Relaxed structures: I-42d AgAlSe2(103) on R3m MoS2(0001)

2 cells of AgAlSe2(103) on 14 of MoS2(0001), with [3-1-1] along [1-100]; the film is strained by +2.1% and −4.3% in the plane and +1.7% along its normal. The learned potential PET-MAD placed the film on the substrate, for up to three pairs of terminations. DFT then relaxed up to 6 Å on each side of the interface, with the rest of the substrate held and the rest of the film rigid, and the same atoms of each slab alone.

The strained slab of I-42d AgAlSe2(103) alone (24 Ag, 24 Al and 48 Se atoms), relaxed in r2SCAN+rVV10:
96
Lattice="-9.5327 -5.5037 0 3.1776 -11.0074 0 0 0 32" pbc="T T F"
Se -4.52 -14.706 6.573
Se -6.111 -9.204 6.572
Se 0.951 -10.765 7.021
Se -0.637 -5.261 7.021
Ag -4.132 -10.499 7.266
Ag -5.72 -4.994 7.267
Ag -7.64 -11.014 7.687
Ag -9.228 -5.509 7.685
Al -0.179 -12.104 8.443
Se -2.547 -12.038 8.415
Al -1.767 -6.601 8.443
Se -4.135 -6.538 8.411
Al -4.291 -13.768 8.685
Al -5.881 -8.266 8.683
Se -6.463 -12.825 9.257
Ag 1.43 -9.516 9.258
Se -8.052 -7.32 9.256
Ag -0.16 -4.009 9.258
Se -0.953 -8.206 9.961
Se -2.544 -2.703 9.961
Ag -2.638 -10.254 10.393
Ag -4.226 -4.755 10.389
Se -5.125 -9.449 10.642
Se -6.712 -3.946 10.642
Al -6.479 -11.355 11.136
Al -8.068 -5.852 11.135
Se 2.381 -10.597 11.506
Se 0.791 -5.092 11.505
Al 0.8 -12.337 11.925
Al -0.789 -6.833 11.925
Se -1.37 -11.449 12.439
Se -2.959 -5.945 12.439
Ag -3.148 -13.374 12.701
Ag -4.736 -7.87 12.701
Se -5.545 -12.354 13.107
Se -7.134 -6.85 13.107
Ag 2.457 -8.948 13.551
Ag 0.869 -3.445 13.551
Se -0.034 -8.106 13.774
Se -1.622 -2.603 13.774
Al -1.418 -9.968 14.306
Al -3.007 -4.464 14.306
Se -3.688 -9.283 14.673
Se -5.276 -3.78 14.673
Al -5.304 -10.997 15.06
Al -6.893 -5.493 15.06
Se -5.87 -15.612 15.592
Se -7.458 -10.108 15.592
Ag 0.297 -6.529 15.854
Ag -1.292 -1.025 15.854
Se -0.513 -11.012 16.259
Se -2.101 -5.509 16.259
Ag -2.042 -13.111 16.703
Ag -3.631 -7.607 16.703
Se -4.533 -12.269 16.926
Se -6.122 -6.765 16.926
Al -5.918 -14.13 17.459
Al -7.507 -8.627 17.459
Se 1.345 -7.942 17.826
Se -0.244 -2.438 17.826
Al -0.271 -9.656 18.212
Al -1.86 -4.152 18.212
Se -2.426 -8.767 18.744
Se -4.014 -3.263 18.744
Ag -4.203 -10.691 19.006
Ag -5.792 -5.188 19.006
Se -5.012 -15.175 19.412
Se -6.601 -9.671 19.412
Ag 1.379 -6.249 19.887
Ag -0.21 -0.746 19.887
Se 0.473 -10.921 20.116
Se -1.116 -5.417 20.116
Al -0.903 -12.817 20.623
Al -2.492 -7.313 20.623
Se -3.168 -12.054 20.985
Se -4.757 -6.551 20.985
Al -4.701 -13.828 21.388
Al -6.29 -8.324 21.388
Se -7.001 -13.117 21.827
Se -8.59 -7.614 21.827
Ag 0.728 -9.538 22.392
Ag -0.861 -4.034 22.392
Se -1.652 -8.355 22.583
Se -3.241 -2.851 22.583
Al -7.314 -11.186 23.088
Al -8.903 -5.682 23.088
Se -4.013 -15.13 23.243
Se -5.601 -9.627 23.243
Ag -3.019 -10.801 23.302
Ag -4.607 -5.297 23.302
Al -0.112 -12.018 24.092
Al -1.7 -6.514 24.092
Se 1.927 -10.778 24.407
Se 0.339 -5.275 24.407
Se -1.766 -11.374 25.433
Se -3.354 -5.871 25.433

The interface (24 Ag, 24 Al, 56 Mo, 112 S and 48 Se atoms), relaxed in r2SCAN+rVV10:
264
Lattice="-9.5327 -5.5037 0 3.1776 -11.0074 0 0 0 56" pbc="T T F"
S -4.768 -15.585 6.513
S -6.357 -12.833 6.513
S -3.18 -12.833 6.513
S -0.002 -12.833 6.513
S -7.946 -10.081 6.513
S -4.768 -10.081 6.513
S -1.591 -10.081 6.513
S 1.587 -10.081 6.513
S -6.357 -7.329 6.513
S -3.18 -7.329 6.513
S -0.002 -7.329 6.513
S -4.768 -4.577 6.513
S -1.591 -4.577 6.513
S -0.002 -1.825 6.513
Mo -4.769 -13.751 8.068
Mo -1.591 -13.751 8.068
Mo -6.358 -10.999 8.068
Mo -3.18 -10.999 8.068
Mo -0.003 -10.999 8.068
Mo 3.175 -10.999 8.068
Mo -7.946 -8.247 8.068
Mo -4.769 -8.247 8.068
Mo -1.591 -8.247 8.068
Mo 1.586 -8.247 8.068
Mo -6.358 -5.495 8.068
Mo -3.18 -5.495 8.068
Mo -0.003 -5.495 8.068
Mo -1.591 -2.743 8.068
S -4.768 -15.584 9.622
S -6.357 -12.832 9.622
S -3.179 -12.832 9.622
S -0.002 -12.832 9.622
S -7.946 -10.08 9.622
S -4.768 -10.08 9.622
S -1.591 -10.08 9.622
S 1.587 -10.08 9.622
S -6.357 -7.328 9.622
S -3.18 -7.328 9.622
S -0.002 -7.328 9.622
S -4.768 -4.576 9.622
S -1.591 -4.576 9.622
S -0.002 -1.824 9.622
S -4.766 -13.759 12.657
S -6.355 -11.007 12.657
S -3.178 -11.007 12.657
S 0 -11.007 12.657
S -7.944 -8.256 12.657
S -4.766 -8.255 12.657
S -1.589 -8.256 12.657
S 1.589 -8.255 12.657
S -6.355 -5.504 12.657
S -3.178 -5.504 12.657
S 0 -5.504 12.657
S -4.766 -2.752 12.657
S -1.589 -2.752 12.657
S 0 0 12.657
Mo -6.355 -14.677 14.211
Mo -4.766 -11.925 14.211
Mo -1.589 -11.925 14.211
Mo -6.355 -9.173 14.211
Mo -3.178 -9.173 14.211
Mo 0 -9.173 14.211
Mo -7.944 -6.421 14.211
Mo -4.766 -6.421 14.211
Mo -1.589 -6.421 14.211
Mo 1.589 -6.421 14.211
Mo -6.355 -3.669 14.211
Mo -3.178 -3.669 14.211
Mo 0 -3.669 14.211
Mo -1.589 -0.917 14.211
S -4.766 -13.759 15.766
S -6.355 -11.007 15.766
S -3.178 -11.007 15.766
S 0 -11.007 15.766
S -7.944 -8.256 15.766
S -4.766 -8.255 15.766
S -1.589 -8.256 15.766
S 1.589 -8.255 15.766
S -6.355 -5.504 15.766
S -3.178 -5.504 15.766
S 0 -5.504 15.766
S -4.766 -2.752 15.766
S -1.589 -2.752 15.766
S 0 0 15.766
S -6.355 -14.677 18.859
S -4.766 -11.925 18.859
S -1.589 -11.925 18.859
S -6.355 -9.173 18.859
S -3.178 -9.173 18.859
S 0 -9.173 18.859
S -7.944 -6.421 18.859
S -4.766 -6.421 18.859
S -1.589 -6.421 18.859
S 1.589 -6.421 18.859
S -6.355 -3.669 18.859
S -3.178 -3.669 18.859
S 0 -3.669 18.859
S -1.589 -0.917 18.859
Mo -6.355 -12.842 20.414
Mo -3.178 -12.842 20.414
Mo -7.944 -10.09 20.414
Mo -4.766 -10.09 20.414
Mo -1.589 -10.09 20.414
Mo 1.589 -10.09 20.414
Mo -6.355 -7.338 20.414
Mo -3.178 -7.338 20.414
Mo 0 -7.338 20.414
Mo -7.944 -4.586 20.414
Mo -4.766 -4.586 20.414
Mo -1.589 -4.586 20.414
Mo -3.178 -1.835 20.414
Mo 0 -1.835 20.414
S -6.355 -14.677 21.969
S -4.766 -11.925 21.969
S -1.589 -11.925 21.969
S -6.355 -9.173 21.969
S -3.178 -9.173 21.969
S 0 -9.173 21.969
S -7.944 -6.421 21.969
S -4.766 -6.421 21.969
S -1.589 -6.421 21.969
S 1.589 -6.421 21.969
S -6.355 -3.669 21.969
S -3.178 -3.669 21.969
S 0 -3.669 21.969
S -1.589 -0.917 21.969
S -4.768 -15.589 25.019
S -6.353 -12.842 25.009
S -3.185 -12.842 25.011
S -0.007 -12.835 25.002
S -7.937 -10.074 24.993
S -4.771 -10.083 25.006
S -1.594 -10.085 25.003
S 1.589 -10.088 25.005
S -6.357 -7.33 25.016
S -3.183 -7.34 25.006
S -0.002 -7.341 24.987
S -4.775 -4.582 25.01
S -1.6 -4.573 24.986
S -0.003 -1.827 25.011
Mo -3.176 -5.501 26.548
Mo -0.001 -5.493 26.522
Mo -4.77 -13.756 26.572
Mo -1.591 -13.751 26.561
Mo -6.362 -11.004 26.555
Mo -3.183 -11.004 26.555
Mo -0.005 -10.999 26.554
Mo 3.173 -11.003 26.565
Mo -7.946 -8.25 26.563
Mo -4.77 -8.25 26.566
Mo 1.585 -8.25 26.553
Mo -1.589 -8.249 26.557
Mo -6.359 -5.5 26.572
Mo -1.597 -2.746 26.557
S -4.773 -15.592 28.129
S -6.366 -12.835 28.119
S -3.179 -12.834 28.122
S -0.006 -12.828 28.107
S -7.956 -10.091 28.108
S -4.776 -10.092 28.105
S -1.598 -10.087 28.11
S 1.583 -10.083 28.116
S -6.359 -7.337 28.127
S -3.173 -7.332 28.119
S 0.001 -7.307 28.08
S -4.755 -4.583 28.11
S -1.582 -4.593 28.086
S -0.008 -1.833 28.118
Se -0.139 -8.623 30.994
Se -1.783 -3.031 30.985
Se -4.011 -9.667 31.533
Se -5.631 -4.178 31.518
Al -1.67 -9.835 32.047
Al -3.281 -4.29 32.033
Se -6.184 -15.824 32.692
Se -7.754 -10.322 32.691
Ag -0.057 -6.808 32.803
Al -5.494 -10.865 32.906
Al -7.104 -5.368 32.907
Ag -1.658 -1.291 32.86
Se -0.961 -11.477 33.599
Se -2.529 -5.946 33.557
Ag -2.397 -13.787 33.728
Ag -3.973 -8.245 33.729
Se -4.792 -12.679 34.2
Se -6.382 -7.172 34.207
Al -6.382 -14.474 34.649
Al -7.959 -8.978 34.652
Se 0.924 -8.228 35.009
Se -0.652 -2.733 35.017
Al -0.617 -10.011 35.443
Al -2.2 -4.515 35.434
Se -2.779 -9.092 35.956
Se -4.362 -3.595 35.957
Ag -4.579 -10.998 36.211
Ag -6.177 -5.488 36.221
Se -5.405 -15.492 36.613
Se -6.984 -9.995 36.616
Ag 1.029 -6.605 37.085
Ag -0.56 -1.101 37.085
Se 0.126 -11.266 37.307
Se -1.462 -5.763 37.307
Al -1.258 -13.128 37.84
Al -2.847 -7.624 37.84
Se -3.528 -12.443 38.207
Se -5.117 -6.94 38.207
Al -5.144 -14.157 38.594
Al -6.733 -8.653 38.594
Se 2.234 -7.764 39.125
Se 0.645 -2.26 39.125
Ag 0.457 -9.689 39.387
Ag -1.132 -4.185 39.387
Se -1.941 -8.669 39.793
Se -3.53 -3.165 39.793
Ag -3.471 -10.767 40.237
Ag -5.06 -5.264 40.237
Se -5.962 -9.925 40.46
Se -7.551 -4.421 40.46
Al -7.347 -11.787 40.993
Al -8.936 -6.283 40.993
Se 1.505 -11.102 41.36
Se -0.084 -5.598 41.36
Al -0.111 -12.816 41.746
Al -1.7 -7.312 41.746
Se -2.266 -11.927 42.278
Se -3.854 -6.423 42.278
Ag -4.043 -13.851 42.54
Ag -5.632 -8.348 42.54
Se -6.441 -12.831 42.946
Se -8.03 -7.327 42.946
Ag 1.562 -9.426 43.39
Ag -0.027 -3.922 43.39
Se -0.929 -8.584 43.613
Se -2.518 -3.08 43.613
Al -2.314 -10.445 44.145
Al -3.903 -4.942 44.145
Se -4.572 -9.726 44.519
Se -6.16 -4.222 44.519
Al -6.151 -11.495 44.914
Al -7.74 -5.992 44.914
Se 2.82 -10.548 45.41
Se 1.231 -5.044 45.41
Ag -0.539 -6.973 45.713
Ag -2.128 -1.469 45.713
Se -1.434 -11.541 46.083
Se -3.023 -6.038 46.083
Ag -2.812 -13.821 46.769
Se -5.345 -12.742 46.774
Ag -4.401 -8.317 46.769
Se -6.933 -7.238 46.774
Al -6.71 -14.65 47.379
Al -8.299 -9.147 47.379
Al -1.593 -9.772 47.636
Se 0.428 -8.543 47.642
Al -3.181 -4.268 47.636
Se -1.161 -3.04 47.642
Ag -5.404 -10.62 48.387
Ag -6.993 -5.116 48.387
Ag 0.993 -6.421 48.814
Ag -0.596 -0.917 48.814
Se -3.283 -9.153 48.991
Se -4.871 -3.649 48.991
Se -6.016 -15.268 49.514
Se -7.605 -9.765 49.514

The strained slab of I-42d AgAlSe2(103) alone (24 Ag, 24 Al and 48 Se atoms), relaxed in r2SCAN+rVV10:
96
Lattice="-9.5327 -5.5037 0 3.1776 -11.0074 0 0 0 32" pbc="T T F"
Se -2.231 -2.823 6.543
Se -0.656 -8.309 6.55
Se -4.111 -9.679 7.58
Se -5.688 -4.174 7.583
Al -1.726 -9.698 7.925
Al -3.301 -4.21 7.92
Ag 0.098 -7.286 8.728
Ag -1.494 -1.789 8.722
Se -6.215 -15.983 8.765
Se -7.81 -10.476 8.766
Al -5.536 -10.937 8.928
Al -7.117 -5.432 8.926
Se -0.792 -11.312 9.403
Se -2.387 -5.819 9.416
Ag -2.234 -13.545 9.632
Ag -3.831 -8.057 9.637
Se -4.757 -12.74 10.18
Se -6.347 -7.236 10.182
Al -6.347 -14.527 10.639
Al -7.94 -9.021 10.641
Se 0.961 -8.242 11.015
Se -0.632 -2.737 11.014
Al -0.63 -10.012 11.383
Al -2.222 -4.507 11.386
Se -2.783 -9.069 11.895
Se -4.374 -3.561 11.892
Ag -4.559 -11.003 12.15
Ag -6.144 -5.498 12.15
Se -5.375 -15.514 12.607
Se -6.966 -10.009 12.606
Ag 1.024 -6.591 13.047
Ag -0.565 -1.088 13.047
Se 0.121 -11.253 13.269
Se -1.467 -5.749 13.269
Al -1.264 -13.115 13.802
Al -2.852 -7.611 13.802
Se -3.533 -12.43 14.169
Se -5.122 -6.926 14.169
Al -5.149 -14.144 14.556
Al -6.738 -8.64 14.556
Se 2.229 -7.751 15.087
Se 0.64 -2.247 15.087
Ag 0.452 -9.676 15.349
Ag -1.137 -4.172 15.349
Se -1.946 -8.655 15.755
Se -3.535 -3.152 15.755
Ag -3.476 -10.754 16.199
Ag -5.065 -5.25 16.199
Se -5.967 -9.912 16.422
Se -7.556 -4.408 16.422
Al -7.352 -11.773 16.954
Al -8.941 -6.27 16.954
Se 1.5 -11.089 17.321
Se -0.089 -5.585 17.321
Al -0.116 -12.803 17.708
Al -1.705 -7.299 17.708
Se -2.271 -11.914 18.24
Se -3.86 -6.41 18.24
Ag -4.048 -13.838 18.502
Ag -5.637 -8.335 18.502
Se -6.446 -12.818 18.908
Se -8.035 -7.314 18.908
Ag 1.557 -9.413 19.352
Ag -0.032 -3.909 19.352
Se -0.934 -8.571 19.574
Se -2.523 -3.067 19.574
Al -2.319 -10.432 20.107
Al -3.908 -4.929 20.107
Se -4.577 -9.712 20.48
Se -6.165 -4.209 20.48
Al -6.157 -11.482 20.875
Al -7.745 -5.979 20.875
Se 2.815 -10.535 21.372
Se 1.226 -5.031 21.372
Ag -0.544 -6.96 21.675
Ag -2.133 -1.456 21.675
Se -1.439 -11.528 22.045
Se -3.028 -6.025 22.045
Ag -2.818 -13.808 22.731
Se -5.35 -12.729 22.736
Ag -4.406 -8.304 22.731
Se -6.938 -7.225 22.736
Al -6.715 -14.637 23.341
Al -8.304 -9.133 23.341
Al -1.598 -9.759 23.597
Se 0.423 -8.53 23.604
Al -3.186 -4.255 23.597
Se -1.166 -3.027 23.604
Ag -5.409 -10.607 24.348
Ag -6.998 -5.103 24.348
Ag 0.988 -6.408 24.776
Ag -0.601 -0.904 24.776
Se -3.288 -9.14 24.952
Se -4.876 -3.636 24.952
Se -6.021 -15.255 25.475
Se -7.61 -9.752 25.475
